Relaxed point defects in CuIn3Te2Sb2 (Cmm2)

Each is one defect in a periodic cell, named by the atoms that it adds and removes. Nearby atoms may have rearranged, and its site needn't be the most stable one. Unless it was free, the lattice is the bulk crystal's, which may come from another functional.

One Te vacancy (Cu8In24Sb16Te15), relaxed in r2SCAN+rVV10:
63
Lattice="9.0373 9.0648 0 9.0373 -9.0648 0 -27.1118 0 -12.6496" pbc="T T T"
Cu -13.567 -4.549 -12.6
Cu -18.14 0 -12.562
Cu -13.567 4.549 -12.6
In -23.192 0 -12.163
Te -15.703 -4.587 -11.156
Te -11.384 -4.55 -11.16
Te -20.355 0 -11.168
Te -15.945 0 -11.178
Te -11.384 4.55 -11.16
Te -15.703 4.587 -11.156
Te -11.331 0 -11.128
In -6.59 -1.88 -9.75
In -6.59 1.88 -9.75
In -11.26 -6.83 -9.369
In -15.776 -2.287 -9.404
In -11.226 -2.295 -9.38
In -15.776 2.287 -9.404
In -11.226 2.295 -9.38
In -11.26 6.83 -9.369
Sb -8.857 -1.955 -7.94
Sb -8.857 1.955 -7.94
Sb -8.989 -7.027 -7.76
Sb -13.511 -2.512 -7.782
Sb -4.556 -2.49 -7.848
Sb -13.511 2.512 -7.782
Sb -4.556 2.49 -7.848
Sb -8.989 7.027 -7.76
In -8.952 -4.463 -6.631
In -13.527 0 -6.553
In -4.463 0 -6.578
In -8.952 4.463 -6.631
Cu -4.513 -4.52 -6.26
Cu -9.007 0 -6.321
Cu -4.513 4.52 -6.26
Cu 0.043 0 -6.236
Te -2.321 -4.597 -4.873
Te -6.84 0 -4.87
Te 6.916 0 -4.876
Te -2.321 4.597 -4.873
Te 2.373 -4.53 -4.829
Te -2.14 0 -4.846
Te 2.213 0 -4.824
Te 2.373 4.53 -4.829
In 2.246 -6.812 -3.08
In -2.249 -2.308 -3.11
In -2.249 2.308 -3.11
In 2.246 6.812 -3.08
In 2.32 -2.258 -3.032
In 6.697 -2.194 -2.998
In 6.697 2.194 -2.998
In 2.32 2.258 -3.032
Sb 4.521 -6.534 -1.482
Sb 0.01 -2.089 -1.472
Sb 0.01 2.089 -1.472
Sb 4.521 6.534 -1.482
Sb 9.025 -2.022 -1.446
Sb 9.025 2.022 -1.446
Sb 4.468 -2.341 -1.255
Sb 4.468 2.341 -1.255
In 13.496 0 -0.27
In 9.056 -4.505 -0.179
Cu 17.571 0 -0.225
In 9.056 4.505 -0.179
